Relaxed crystal structures

ErHg (Pm-3m), relaxed in PBE:
{"group": "Pm-3m", "cell": {"a": 3.69}, "sites": [["Er", "1a", 0, 0, 0], ["Hg", "1b", 0.5, 0.5, 0.5]]}

Cs2HgSn (Cmcm), relaxed in PBE:
{"group": "Cmcm", "cell": {"a": 12.154, "b": 8.629, "c": 7.396}, "sites": [["Hg", "4a", 0, 0, 0], ["Sn", "4c", 0, 0.2459, 0.25], ["Cs", "8g", 0.1679, 0.6599, 0.25]]}

K2HgSn (Cmcm), relaxed in PBE:
{"group": "Cmcm", "cell": {"a": 10.988, "b": 8.388, "c": 6.78}, "sites": [["Hg", "4a", 0, 0, 0], ["Sn", "4c", 0, 0.2688, 0.25], ["K", "8g", 0.1741, 0.6519, 0.25]]}

Cs2Hg3Sn2 (P-43m), relaxed in PBE:
{"group": "P-43m", "cell": {"a": 8.512}, "sites": [["Hg", "6f", 0.3085, 0, 0], ["Sn", "4e", 0.2353, 0.2353, 0.2353], ["Cs", "4e", 0.6939, 0.6939, 0.6939]]}

CsAuHg (Imm2), relaxed in PBE:
{"group": "Imm2", "cell": {"a": 7.073, "b": 6.44, "c": 9.057}, "sites": [["Au", "4c", 0.2088, 0, 0.106], ["Hg", "4d", 0, 0.2612, 0.8468], ["Cs", "2a", 0, 0, 0.4824], ["Cs", "2b", 0, 0.5, 0.2453]]}

Cs2HgPb (Cmcm), relaxed in PBE:
{"group": "Cmcm", "cell": {"a": 12.296, "b": 8.699, "c": 7.541}, "sites": [["Hg", "4a", 0, 0, 0], ["Pb", "4c", 0, 0.2552, 0.25], ["Cs", "8g", 0.1684, 0.6662, 0.25]]}

Na3Hg2 (P42/mnm), relaxed in PBE:
{"group": "P4_2/mnm", "cell": {"a": 8.612, "c": 7.779}, "sites": [["Hg", "8j", 0.1272, 0.1272, 0.1944], ["Na", "4g", 0.2017, 0.7983, 0], ["Na", "4f", 0.3587, 0.3587, 0], ["Na", "4d", 0, 0.5, 0.25]]}
